Relaxed surfaces of Nb5Si2As (I4/mcm)

Miller indices refer to the conventional cell with roughly a = 6.6 Å, c = 12.0 Å. A slab's termination, or an adsorbate's site, needn't be the most stable one. Unless it was free, the lattice is the bulk crystal's, which may come from another functional.

A (001) slab (4 As, 20 Nb and 8 Si atoms), relaxed in r2SCAN with the first 16 atoms held:
32
Lattice="6.6031 0 0 0 6.6031 0 0 0 25.4661" pbc="T T F"
Nb 0 0 10.366
Si 2.446 0.856 10.366
Si 5.748 2.446 10.366
Nb 3.302 3.302 10.366
Si 0.856 4.157 10.366
Si 4.157 5.748 10.366
Nb 4.389 1.088 12.123
Nb 1.088 2.214 12.123
Nb 5.515 4.389 12.123
Nb 2.214 5.515 12.123
As 0 0 13.343
As 3.302 3.302 13.343
Nb 2.214 1.088 14.562
Nb 5.515 2.214 14.562
Nb 1.088 4.389 14.562
Nb 4.389 5.515 14.562
As 0 0 7.576
As 3.302 3.302 7.576
Nb 4.444 1.142 8.678
Nb 1.142 2.159 8.678
Nb 5.461 4.444 8.678
Nb 2.159 5.461 8.678
Si 4.148 0.846 16.335
Si 0.846 2.455 16.335
Si 5.757 4.148 16.335
Si 2.455 5.757 16.335
Nb 0 0 16.374
Nb 3.302 3.302 16.374
Nb 2.185 1.117 17.964
Nb 5.486 2.185 17.964
Nb 1.117 4.418 17.964
Nb 4.418 5.486 17.964

A (001) slab (8 As, 40 Nb and 16 Si atoms), relaxed in r2SCAN:
64
Lattice="9.3382 0 0 0 9.3382 0 0 0 26.6855" pbc="T T F"
As 0 0 7.56
As 4.669 0 7.56
Nb 2.335 0.732 8.641
Nb 7.004 8.606 8.641
Nb 5.397 2.279 8.715
Nb 8.61 2.279 8.715
Nb 2.335 3.921 8.745
Nb 7.004 5.417 8.745
Nb 0.728 7.06 8.715
Nb 3.941 7.06 8.715
Si 7.004 1.14 10.347
Si 7.004 3.523 10.341
Nb 0 4.669 10.319
Nb 4.669 4.669 10.319
Si 2.335 5.815 10.341
Si 2.335 8.198 10.347
Nb 0 0 10.356
Nb 4.669 0 10.356
Si 1.147 2.344 10.353
Si 3.522 2.344 10.353
Si 5.816 6.994 10.353
Si 8.191 6.994 10.353
Nb 2.335 0.79 12.114
Nb 5.462 2.343 12.122
Nb 8.546 2.343 12.122
Nb 2.335 3.878 12.123
Nb 7.004 5.46 12.123
Nb 0.792 6.995 12.122
Nb 3.877 6.995 12.122
Nb 7.004 8.548 12.114
As 0 0 13.336
As 4.669 0 13.336
As 0 4.669 13.35
As 4.669 4.669 13.35
Nb 7.004 0.791 14.563
Nb 0.792 2.326 14.564
Nb 3.877 2.326 14.564
Nb 7.004 3.879 14.572
Nb 2.335 5.459 14.572
Nb 5.462 7.012 14.564
Nb 8.546 7.012 14.564
Nb 2.335 8.547 14.563
Si 2.335 1.146 16.344
Si 5.816 2.325 16.333
Si 8.191 2.325 16.333
Si 2.335 3.529 16.339
Nb 0 4.669 16.33
Nb 4.669 4.669 16.33
Si 7.004 5.809 16.339
Si 1.147 7.013 16.333
Si 3.522 7.013 16.333
Si 7.004 8.192 16.344
Nb 0 0 16.366
Nb 4.669 0 16.366
Nb 7.004 0.748 17.941
Nb 2.335 8.59 17.941
Nb 0.728 2.391 17.971
Nb 3.941 2.391 17.971
Nb 7.004 3.937 18.045
Nb 2.335 5.401 18.045
Nb 5.397 6.948 17.971
Nb 8.61 6.948 17.971
As 0 4.669 19.125
As 4.669 4.669 19.125

A (112) slab (6 As, 30 Nb and 12 Si atoms), relaxed in r2SCAN with the first 16 atoms held:
48
Lattice="7.5654 0 0 0 9.3382 0 0 0 24.9755" pbc="T T F"
Nb 0.891 7.004 11.064
As 2.342 0 11.19
As 2.342 4.669 11.19
Si 6.125 5.794 11.19
Si 6.125 8.214 11.19
Nb 3.793 7.004 11.316
Si 5.378 2.335 12.142
Nb 7.507 0.796 12.274
Nb 7.507 3.873 12.274
Nb 2.81 2.335 12.569
Nb 4.684 0 13.027
Nb 4.684 4.669 13.027
Nb 6.558 7.004 13.484
Nb 1.861 5.465 13.779
Nb 1.861 8.542 13.779
Si 3.99 7.004 13.912
Si 1.462 1.138 7.402
Si 1.462 3.531 7.402
As 5.246 0.034 7.614
As 5.246 4.636 7.614
Nb 3.767 2.335 7.824
Nb 6.695 2.335 7.841
Si 0.752 7.004 8.345
Nb 2.784 5.43 8.682
Nb 2.784 8.577 8.682
Nb 5.63 7.004 8.9
Nb 7.526 4.68 9.253
Nb 7.526 9.327 9.253
Nb 1.864 2.335 9.805
Nb 4.718 0.804 10.138
Nb 4.718 3.865 10.138
Si 6.891 2.335 10.293
Nb 5.596 2.335 14.687
As 7.068 4.671 14.839
As 7.068 9.336 14.839
Si 3.243 1.129 14.881
Si 3.243 3.541 14.881
Nb 0.932 2.335 15.024
Nb 4.679 5.392 15.84
Nb 4.679 8.616 15.84
Nb 7.563 7.004 16.091
Si 2.613 7.004 16.191
Nb 1.742 0.052 16.639
Nb 1.742 4.617 16.639
Nb 3.85 2.335 17.095
Nb 6.511 1.027 17.209
Nb 6.511 3.642 17.209
Si 1.205 2.335 17.82

A (213) slab (10 As, 50 Nb and 20 Si atoms), relaxed in r2SCAN with the first 26 atoms held:
80
Lattice="7.5654 0 0 2.8816 14.4811 0 0 0 26.0331" pbc="T T F"
As 7.026 12.151 10.944
Nb 1.802 7.169 11.536
As 4.144 2.186 12.128
Nb 4.625 12.646 12.194
Si 7.927 3.274 12.413
Nb 6.544 7.748 12.466
Si 10.062 14.168 12.457
Nb 2.693 4.476 12.599
Nb 3.676 9.311 12.571
Nb 9.368 11.685 12.72
Nb 5.595 4.412 12.842
Nb 7.494 14.059 12.87
Nb 1.744 1.141 12.975
Si 7.927 5.615 13.027
Si 8.674 9.202 12.984
Nb 6.544 10.724 13.246
As 4.144 6.703 13.313
Nb 6.486 1.72 13.905
As 4.144 11.219 14.497
Nb 1.744 7.198 14.564
Nb 3.663 2.3 14.835
Si 7.18 8.719 14.826
Si 7.927 12.307 14.783
Nb 0.795 3.862 14.94
Nb 2.693 13.509 14.968
Nb 6.486 6.237 15.09
Si 5.371 10.568 7.534
As 9.918 13.084 7.484
Si 6.106 14.17 7.545
Nb 7.545 9.179 7.788
Si 3.239 2.042 8.01
Nb 1.704 4.114 7.955
Si 3.946 5.625 8.001
Nb 4.77 8.091 8.02
Nb 6.575 5.762 8.094
Nb 2.68 10.51 8.166
Nb 5.535 0.73 8.257
Nb 0.912 0.787 8.25
Nb 7.452 12.026 8.307
As 6.949 3.032 8.421
Nb 1.798 7.131 8.637
Nb 4.622 12.613 9.046
Nb 4.636 3.58 9.667
As 7.008 7.648 9.843
Si 3.248 8.732 9.995
Si 2.546 5.136 10.081
Nb 9.39 13.191 10.128
Nb 3.649 0.295 10.165
Nb 5.562 9.938 10.201
Nb 1.795 2.647 10.307
Nb 7.456 5.01 10.504
Nb 8.467 9.872 10.482
Si 1.109 0.141 10.643
Nb 4.631 6.59 10.573
Si 3.249 11.068 10.641
Nb 6.526 1.704 10.882
Nb 5.602 13.427 15.242
Nb 4.628 8.596 15.276
Nb 9.342 10.18 15.296
Si 5.034 0.156 15.433
Si 5.74 3.735 15.366
As 1.302 1.251 15.634
Nb 3.652 5.276 15.701
Nb 6.555 10.753 16.387
Nb 6.492 1.73 16.817
As 1.28 5.838 17.011
Nb 3.709 11.333 17.122
Nb 7.386 8.116 17.202
Nb 2.755 8.072 17.28
Nb 8.48 12.857 17.269
Nb 3.511 0.755 17.393
Nb 1.797 3.204 17.381
Si 5.091 6.911 17.411
Si 4.405 3.183 17.547
Nb 6.478 4.788 17.511
Nb 3.609 14.172 17.659
Si 5.068 9.24 17.918
Si 5.792 12.781 17.911
As 8.84 10.272 17.952
Nb 3.447 5.341 18.462

A (110) slab (6 As, 30 Nb and 12 Si atoms), relaxed in r2SCAN with the first 16 atoms held:
48
Lattice="7.5654 0 0 -1.8023 7.3476 0 0 0 27.991" pbc="T T F"
Nb 0 0 12.059
As 5.224 1.837 12.059
Nb 2.882 3.674 12.059
As 0.54 5.511 12.059
Nb 2.823 0.753 12.855
Nb 0.058 2.921 12.855
Si 4.322 5.511 13.184
Nb 5.692 0.458 14.394
Si 0.694 0.885 14.394
Si 2.187 2.789 14.394
Nb 4.755 3.216 14.394
Nb 1.991 5.385 14.394
Nb -0.911 5.637 14.394
Si 4.322 5.511 15.604
Nb 2.823 0.753 15.932
Nb 0.058 2.921 15.932
As 5.224 1.837 7.447
As 0.54 5.511 7.447
Nb 2.917 3.719 7.486
Nb 5.728 7.302 7.486
Si 1.441 1.837 8.297
Nb 5.778 4.369 8.335
Nb 2.867 6.652 8.335
Nb 6.703 1.692 9.725
Nb 3.744 1.982 9.725
Nb 1.033 4.108 9.725
Si 3.577 4.561 9.717
Si 5.067 6.461 9.717
Nb 0.046 6.913 9.725
Si 1.441 1.837 10.892
Nb 5.701 4.43 11.255
Nb 2.944 6.592 11.255
As 5.224 1.837 16.689
As 0.54 5.511 16.689
Nb 2.896 3.692 16.767
Nb 5.749 7.33 16.767
Nb 5.678 4.447 17.564
Nb 2.967 6.574 17.564
Si 1.441 1.837 17.866
Nb 6.665 1.677 18.936
Nb 3.782 1.997 18.936
Nb 1.038 4.149 18.936
Nb 0.041 6.873 18.936
Si 3.582 4.567 19.4
Si 5.063 6.455 19.4
Nb 6.124 4.097 20.166
Nb 2.52 6.924 20.166
Si 1.441 1.837 20.261

A (102) slab (10 As, 50 Nb and 20 Si atoms), relaxed in r2SCAN:
80
Lattice="6.6031 0 0 0 17.7805 0 0 0 24.776" pbc="T T F"
Si 4.279 0.606 7.221
Si 2.324 9.496 7.221
Nb 2.094 6.814 7.602
Nb 4.509 15.704 7.602
As 3.27 4.442 7.916
As 3.334 13.332 7.916
Nb 0.044 0.091 8.049
Nb 5.473 2.758 8.026
Nb 6.559 8.981 8.049
Nb 1.13 11.648 8.026
Si 4.112 8.283 8.21
Si 2.491 17.173 8.21
Nb 5.414 6.077 8.253
Nb 1.189 14.967 8.253
Nb 2.374 1.96 8.69
Nb 4.229 10.85 8.69
Nb 1.062 4.42 9.578
Si 0.748 7.084 9.627
Nb 5.542 13.31 9.578
Si 5.855 15.974 9.627
Nb 4.415 0.34 9.96
Nb 2.188 9.23 9.96
Nb 3.267 6.437 10.087
Nb 3.336 15.327 10.087
As 0.065 1.94 10.201
As 6.538 10.83 10.201
Nb 4.409 3.554 10.359
Nb 2.194 12.444 10.359
Nb 5.409 8.416 10.706
Nb 1.194 17.307 10.706
Si 5.716 5.788 10.762
Si 0.887 14.678 10.762
Nb 2.247 1.981 11.832
Si 2.434 4.615 11.79
Nb 4.356 10.872 11.832
Si 4.169 13.506 11.79
Nb 1.059 6.811 12.206
Nb 5.544 15.701 12.206
Nb 0 3.986 12.388
As 3.245 8.431 12.388
Nb 0 12.876 12.388
As 3.358 17.321 12.388
Nb 5.544 1.161 12.57
Nb 1.059 10.051 12.57
Nb 4.356 5.99 12.944
Nb 2.247 14.881 12.944
Si 4.169 3.356 12.986
Si 2.434 12.247 12.986
Si 0.887 2.184 14.014
Si 5.716 11.074 14.014
Nb 5.409 8.446 14.07
Nb 1.194 17.336 14.07
Nb 2.194 4.418 14.417
Nb 4.409 13.308 14.417
As 6.538 6.032 14.575
As 0.065 14.922 14.575
Nb 3.336 1.535 14.689
Nb 3.267 10.425 14.689
Nb 2.188 7.632 14.816
Nb 4.415 16.522 14.816
Si 5.855 0.888 15.149
Si 0.748 9.778 15.149
Nb 5.542 3.552 15.198
Nb 1.062 12.442 15.198
Nb 4.229 6.012 16.086
Nb 2.374 14.902 16.086
Nb 1.189 1.895 16.523
Nb 5.414 10.785 16.523
Si 4.112 8.579 16.566
Si 2.491 17.47 16.566
Nb 6.559 7.881 16.727
Nb 0.044 16.771 16.727
Nb 1.13 5.214 16.75
Nb 5.473 14.104 16.75
As 3.334 3.53 16.86
As 3.27 12.42 16.86
Nb 4.509 1.158 17.173
Nb 2.094 10.048 17.173
Si 2.324 7.366 17.555
Si 4.279 16.256 17.555

A (114) slab (10 As, 50 Nb and 20 Si atoms), relaxed in r2SCAN with the first 32 atoms held:
80
Lattice="9.3382 0 0 4.6691 11.0742 0 0 0 27.7823" pbc="T T F"
Nb 5.465 3.487 11.583
Nb 8.542 3.487 11.583
As 4.669 0.863 11.809
As 9.338 0.863 11.809
Nb 4.669 6.4 11.809
Nb 9.338 6.4 11.809
Nb 10.135 9.313 12.036
Nb 13.211 9.313 12.036
Nb 2.335 2.19 12.41
Si 7.004 5.451 12.414
Nb 7.004 8.016 12.863
Si 3.544 4.431 13.064
Si 10.463 4.431 13.064
Nb 7.004 0.847 13.266
Si 7.004 3.411 13.715
Nb 11.673 6.673 13.719
Nb 5.465 10.624 14.093
Nb 8.542 10.624 14.093
Nb 4.669 2.462 14.319
Nb 9.338 2.462 14.319
As 4.669 8 14.319
As 9.338 8 14.319
Nb 5.465 5.375 14.546
Nb 8.542 5.375 14.546
Si 2.335 1.514 14.924
Nb 11.673 9.327 14.919
Nb 2.335 4.078 15.373
Si 5.794 0.494 15.574
Si 8.214 0.494 15.574
Nb 7.004 7.984 15.776
Nb 7.004 2.735 16.229
Si 7.004 10.548 16.224
Nb 11.673 9.997 7.66
Si 5.809 1.245 7.926
Si 8.198 1.245 7.926
Nb 7.004 8.841 8.386
Si 2.335 0.36 8.594
Nb 7.004 3.324 9.088
Nb 3.916 7.438 9.184
Nb 10.092 7.438 9.184
Nb 4.679 10.36 9.242
Nb 9.329 10.36 9.242
As 4.7 4.845 9.305
As 9.307 4.845 9.305
Nb 3.928 2.157 9.585
Nb 10.079 2.157 9.585
Nb 7.004 6.151 9.988
Si 11.673 9.367 9.98
Nb 7.004 0.883 10.341
Si 5.795 8.405 10.558
Si 8.213 8.405 10.558
Nb 2.335 4.698 10.687
Si 11.673 7.303 11.186
Nb 7.004 10.64 11.204
Nb 3.835 6.663 16.625
Nb 10.172 6.663 16.625
As 4.666 4.074 16.821
As 9.341 4.074 16.821
Nb 4.66 9.601 16.86
Nb 9.347 9.601 16.86
Nb 0.77 1.473 17.011
Nb 3.9 1.473 17.011
Nb 7.004 5.359 17.444
Si 11.673 8.607 17.512
Nb 7.004 0.228 17.947
Si 5.805 7.589 18.042
Si 8.202 7.589 18.042
Nb 2.335 4.176 18.168
Nb 7.004 9.829 18.647
Nb 5.602 2.709 18.903
Nb 8.406 2.709 18.903
Si 11.673 6.585 19.221
As 0.059 0.141 19.253
As 4.61 0.141 19.253
Nb 4.734 5.594 19.263
Nb 9.273 5.594 19.263
Nb 4.026 8.598 19.408
Nb 9.981 8.598 19.408
Si 7.004 4.548 20.114
Nb 7.004 7.129 20.212

A (103) slab (8 As, 40 Nb and 16 Si atoms), relaxed in r2SCAN with the first 25 atoms held:
64
Lattice="6.6031 0 0 -3.3016 11.5559 0 0 0 28.5763" pbc="T T F"
Nb 0 6.133 11.737
Nb -1.088 8.935 12.103
Si 2.446 5.4 12.178
Nb 5.515 1.466 12.492
As 3.302 10.496 12.587
Nb 2.214 7.97 12.683
Si -0.856 4.036 12.997
Nb 2.214 0.501 13.072
Nb 3.302 3.303 13.438
Nb 4.389 6.106 13.803
Si 0.856 2.57 13.878
Nb 1.088 10.192 14.193
As 0 7.666 14.288
Nb 1.088 5.14 14.383
Si 4.157 1.207 14.698
Nb -2.214 9.227 14.773
Nb 0 0.473 15.139
Nb 5.515 3.276 15.504
Si -0.856 11.296 15.579
Nb 2.214 7.362 15.894
As 3.302 4.836 15.989
Nb 2.214 2.311 16.084
Si 2.446 9.933 16.399
Nb -1.088 6.397 16.474
Nb 0 9.199 16.839
As 3.288 7.52 7.634
Nb -2.084 9.863 7.602
Si 0.951 1.006 7.722
Nb 1.129 9.047 8.107
Nb 3.321 0.322 8.452
Si 2.473 11.172 8.476
Nb 2.146 2.964 8.917
As -0.052 4.653 9.191
Nb -1.104 7.163 9.169
Nb 5.646 2.056 9.395
Nb 2.128 6.194 9.667
Si -0.785 9.733 9.657
Nb 3.312 9.025 9.996
Nb 1.078 0.23 10.377
Si 0.855 8.232 10.493
Nb 4.385 4.258 10.816
As 3.343 1.738 10.891
Nb 1.156 10.822 10.944
Si 4.13 6.851 11.256
Nb 1.099 3.303 11.365
Nb 4.402 0.485 17.206
Si 4.125 8.475 17.339
Nb 1.149 4.511 17.628
As 0.043 2.049 17.683
Nb -2.223 11.076 17.781
Si 0.872 7.087 18.069
Nb 4.38 3.565 18.194
Nb 3.316 6.326 18.619
Nb 2.092 9.158 18.842
Si -0.787 5.617 18.929
Nb 2.343 1.725 19.173
Nb -1.052 8.178 19.386
As -0.052 10.696 19.395
Nb 5.446 0.826 19.653
Nb 0.022 3.478 20.115
Si 2.477 4.162 20.077
Nb 1.155 6.287 20.446
Si 4.265 2.791 20.844
Nb 4.498 5.454 20.972

A (310) slab (10 As, 50 Nb and 20 Si atoms), relaxed in r2SCAN:
80
Lattice="11.9055 0 0 -5.9528 10.4404 0 0 0 24.1383" pbc="T T F"
Si 0 2.031 7.306
Si 5.953 0.496 7.701
Si 0 5.737 7.705
Nb 4.18 2.373 7.793
Nb 7.725 2.373 7.793
Nb 3.782 5.743 7.887
Nb 8.123 5.743 7.887
Nb 0 8.307 7.933
As -3.104 8.406 7.86
As 3.104 8.406 7.86
Nb 5.953 8.374 7.942
Si 5.953 4.19 7.983
Nb 1.708 0.425 8.374
Nb 10.198 0.425 8.374
Nb -1.731 3.729 8.364
Nb 1.731 3.729 8.364
Si 5.953 6.271 9.334
Nb -1.757 6.612 9.644
Nb 1.757 6.612 9.644
Nb -1.743 10.046 9.569
Nb 1.743 10.046 9.569
Nb 5.953 2.107 9.899
Si 5.953 9.919 9.945
Nb 0 2.103 10.015
Si 0 4.721 9.974
As 2.989 2.075 10.066
As 8.917 2.075 10.066
Nb 4.221 4.556 10.282
Nb 7.685 4.556 10.282
Nb -4.225 8.008 10.331
Nb 4.225 8.008 10.331
Si 0 8.318 10.46
Si 5.953 0.04 11.515
Nb 1.743 0.331 11.706
Nb 10.162 0.331 11.706
Nb -1.742 3.836 11.745
Nb 1.742 3.836 11.745
Si 5.953 3.666 12.009
As -2.997 6.264 12.069
Nb 0 6.264 12.069
As 2.997 6.264 12.069
Nb 5.953 6.264 12.069
Si 5.953 8.862 12.129
Nb 4.209 1.758 12.433
Nb 7.696 1.758 12.433
Nb -1.742 8.693 12.393
Nb 1.742 8.693 12.393
Si 0 2.049 12.623
Si 0 4.21 13.678
Nb 4.225 4.52 13.807
Nb 7.68 4.52 13.807
Nb -4.221 7.973 13.856
Nb 4.221 7.973 13.856
As 2.964 0.013 14.072
As 8.941 0.013 14.072
Nb 0 10.426 14.123
Si 5.953 2.61 14.193
Si 0 7.808 14.164
Nb 5.953 10.421 14.239
Nb -1.757 5.917 14.494
Nb 1.757 5.917 14.494
Nb 1.743 2.482 14.569
Nb 10.163 2.482 14.569
Si 5.953 6.257 14.804
Nb 4.245 1.663 15.765
Nb 7.661 1.663 15.765
Nb -1.731 8.799 15.774
Nb 1.731 8.799 15.774
Nb 0 4.221 16.205
Nb 5.953 4.154 16.196
Si 5.953 8.339 16.155
As 3.104 4.122 16.278
As 8.802 4.122 16.278
Nb -3.782 6.786 16.251
Nb 3.782 6.786 16.251
Nb -4.18 10.155 16.345
Nb 4.18 10.155 16.345
Si 0 1.592 16.437
Si 0 6.791 16.434
Si 5.953 0.058 16.832

A (111) slab (10 As, 50 Nb and 20 Si atoms), relaxed in r2SCAN:
80
Lattice="9.3382 0 0 -4.6691 12.7884 0 0 0 25.7263" pbc="T T F"
Si 2.36 1.185 7.48
As 0.049 4.584 7.553
Nb 7.051 3.348 8.24
Nb -3.89 12.003 8.158
Nb -0.759 11.991 8.175
Si 8.173 0.892 8.324
Si 5.813 0.952 8.31
Nb 0.073 7.139 8.561
Nb 4.531 7.23 8.566
Nb -2.328 9.205 8.705
Nb 2.352 5.036 8.782
Nb 0.773 2.46 9.16
Si -2.38 6.677 9.2
Nb 3.875 2.468 9.267
As 0.181 9.835 9.271
As 4.497 9.897 9.337
Nb 2.311 11.54 9.384
Si 2.335 0.428 9.73
Nb 2.34 8.513 9.981
Nb -0.779 4.749 10.128
Nb 5.427 4.738 10.086
Nb 7.026 1.945 10.568
Nb -0.015 0.06 10.701
Nb 4.687 0.092 10.707
Si 3.548 6.347 10.686
Si 1.137 6.351 10.693
Nb -2.34 10.773 10.808
Nb -0.794 8.025 11.238
Nb 5.46 8.037 11.223
Nb 2.339 4.187 11.558
Si 6.988 5.996 11.728
As 0.004 2.756 11.809
As 4.682 2.761 11.838
Si 2.335 12.414 11.771
Nb 2.331 1.363 12.112
Nb 0.785 10.289 12.158
Nb 3.887 10.301 12.163
Nb 2.334 7.422 12.758
Nb 0 5.542 12.863
Nb 4.669 5.542 12.863
Si -3.556 11.935 12.868
Si -1.113 11.937 12.858
Nb 7.004 3.662 12.968
Nb 5.451 0.783 13.563
Nb 8.554 0.795 13.568
Nb -2.331 9.721 13.614
As -0.004 8.327 13.917
As 4.657 8.322 13.888
Si 2.35 5.088 13.998
Si 2.334 11.458 13.955
Nb -2.339 6.897 14.168
Nb 3.878 3.046 14.503
Nb 0.794 3.059 14.488
Nb 2.34 0.311 14.918
Si -1.137 4.732 15.034
Si 5.79 4.737 15.04
Nb 0.015 11.024 15.025
Nb 4.651 10.992 15.019
Nb 2.312 9.138 15.158
Nb 0.779 6.335 15.598
Nb 3.911 6.345 15.64
Nb 6.998 2.571 15.745
Si -2.335 10.656 15.996
Nb 2.358 12.332 16.343
As 4.841 1.187 16.389
As -0.181 1.249 16.456
Si 2.38 4.406 16.526
Nb 5.463 8.616 16.459
Nb -0.773 8.624 16.566
Nb 6.987 6.048 16.945
Nb 2.328 1.878 17.021
Nb -0.073 3.945 17.165
Nb 4.808 3.853 17.161
Si 3.525 10.132 17.416
Si 1.166 10.191 17.403
Nb 2.288 7.736 17.486
Nb -3.91 11.881 17.551
Nb -0.779 11.869 17.569
As -0.049 6.499 18.174
Si -2.36 9.898 18.246

A (211) slab (8 As, 40 Nb and 16 Si atoms), relaxed in r2SCAN with the first 25 atoms held:
64
Lattice="7.5654 0 0 -1.0793 11.9697 0 0 0 25.9256" pbc="T T F"
Nb -0.072 5.433 10.794
As 1.263 11.84 10.973
Nb 1.861 2.565 11.25
Nb 3.663 10.531 11.283
Nb 2.693 7.43 11.64
Nb 4.684 1.561 11.689
Nb 5.595 7.662 11.738
Nb 7.507 0.558 12.129
Nb 4.625 4.562 12.095
As 7.026 3.253 12.406
Nb 0.795 9.659 12.584
Si 0.361 7.074 12.803
Si 5.792 10.053 12.751
Nb 1.802 4.944 13.122
Si 3.243 2.814 13.441
Si 4.299 11.806 13.494
Nb 2.81 0.229 13.66
As 4.144 6.636 13.839
Nb 6.544 5.327 14.149
Nb 3.663 9.331 14.116
Nb 5.575 2.226 14.506
Nb 0.911 2.458 14.605
Nb 6.486 8.327 14.555
Nb 1.744 7.323 14.995
Nb 6.428 11.327 14.962
Si 6.055 1.213 7.626
Nb 4.81 3.504 7.578
Si -0.293 10.184 7.677
As 7.072 5.191 8.076
Nb 4.757 10.582 8.157
Nb 1.787 3.631 8.55
Nb 6.559 7.851 8.574
Nb 0.887 0.615 8.845
Nb 1.773 6.698 8.809
Nb 3.793 0.946 8.975
As 3.977 8.297 9.178
Nb 1.724 9.799 9.256
Nb 4.687 5.729 9.397
Nb 6.529 2.923 9.667
Si 6.13 0.357 9.924
Si 3.978 3.291 9.893
Nb 6.509 10.186 10.27
Si 2.476 5.043 10.616
Si 0.416 8.022 10.578
As 1.26 10.021 15.236
Nb 3.657 4.441 15.422
Si 3.184 1.842 15.649
Si 1.094 4.883 15.689
Nb 3.566 11.681 15.963
Si 5.031 9.554 16.29
Nb 4.644 6.972 16.473
Si -0.354 6.6 16.615
Nb 6.364 4.083 16.696
Nb 1.855 0.066 16.987
As 7.206 1.589 17.098
Nb -0.195 9.045 17.237
Nb 1.866 3.164 17.366
Nb 2.713 9.29 17.367
Nb 2.112 6.462 17.594
Nb 4.59 2.017 17.672
As 4.057 4.634 18.099
Nb 5.295 11.285 18.106
Si 5.043 8.687 18.496
Si 2.792 11.673 18.566

A (105) slab (10 As, 50 Nb and 20 Si atoms), relaxed in r2SCAN with the first 33 atoms held:
80
Lattice="6.6031 0 0 -3.3016 17.5483 0 0 0 27.4273" pbc="T T F"
As 0 11.26 11.474
Si 5.748 1.738 11.743
Nb -1.088 6.717 11.816
Nb 1.088 13.756 11.87
Nb 3.302 0.933 12.034
Nb 2.214 5.658 12.198
Si 0.856 0.128 12.324
Nb -2.214 12.697 12.252
As 3.302 8.154 12.594
Nb 4.389 3.611 12.935
Si 0.856 16.18 12.863
Nb 2.214 10.65 12.99
Nb 3.302 15.375 13.154
Nb 1.088 2.552 13.318
Nb -1.088 9.591 13.372
Si -0.856 14.571 13.444
As 0 5.048 13.714
Si 2.446 13.074 13.983
Nb 5.515 0.506 14.055
Nb 1.088 7.545 14.11
Nb 0 12.27 14.274
Nb -1.088 16.995 14.437
Nb 4.389 6.485 14.492
Si 4.157 11.465 14.564
As 3.302 1.942 14.834
Si 0.856 9.969 15.103
Nb 2.214 4.439 15.23
Nb 1.088 14.948 15.175
Nb 3.302 9.164 15.394
Nb 5.515 3.379 15.612
Nb -2.214 13.889 15.557
Si -0.856 8.359 15.684
As 3.302 16.385 15.954
Nb 4.532 8.544 7.59
Nb 1.071 7.636 7.921
Si 4.245 11.108 8.2
Nb 5.501 5.628 8.643
Si 2.468 9.614 8.71
Nb 0.011 10.303 8.809
Nb 2.164 4.591 9
As 0.003 17.522 9.408
Si -0.813 7.991 9.598
Nb 4.408 2.388 9.744
Nb 3.297 7.203 9.736
Nb -1.208 12.803 9.751
Nb 1.151 1.383 10.126
Si 0.855 6.372 10.12
Nb 2.336 11.838 10.087
As 3.257 14.417 10.35
Si 4.14 4.848 10.588
Nb 4.355 9.848 10.671
Nb 2.18 16.851 10.818
Nb -0.009 4.043 10.859
Nb 1.137 8.813 11.048
Nb -1.158 15.818 11.14
Si 2.448 3.251 11.174
Si 2.468 6.848 16.25
Nb 2.145 11.818 16.284
Nb 1.133 1.282 16.381
Nb -0.008 6.034 16.51
Nb -1.131 10.785 16.6
Nb 4.353 0.249 16.758
Si 4.122 5.235 16.84
As -0.041 13.223 17.075
Si 0.861 3.718 17.31
Nb -0.964 15.803 17.337
Nb 1.145 8.667 17.365
Nb 3.297 2.876 17.704
Nb 4.455 7.704 17.728
Nb 2.109 14.836 17.674
Si 5.79 2.118 17.851
As 3.293 10.113 18.024
Nb 2.126 5.548 18.439
Nb 3.303 17.339 18.622
Si 2.464 0.467 18.708
Nb 5.521 4.547 18.787
As -0.01 6.983 19.133
Si 0.941 16.519 19.221
Nb 1.101 2.453 19.491
Nb 4.511 1.53 19.838
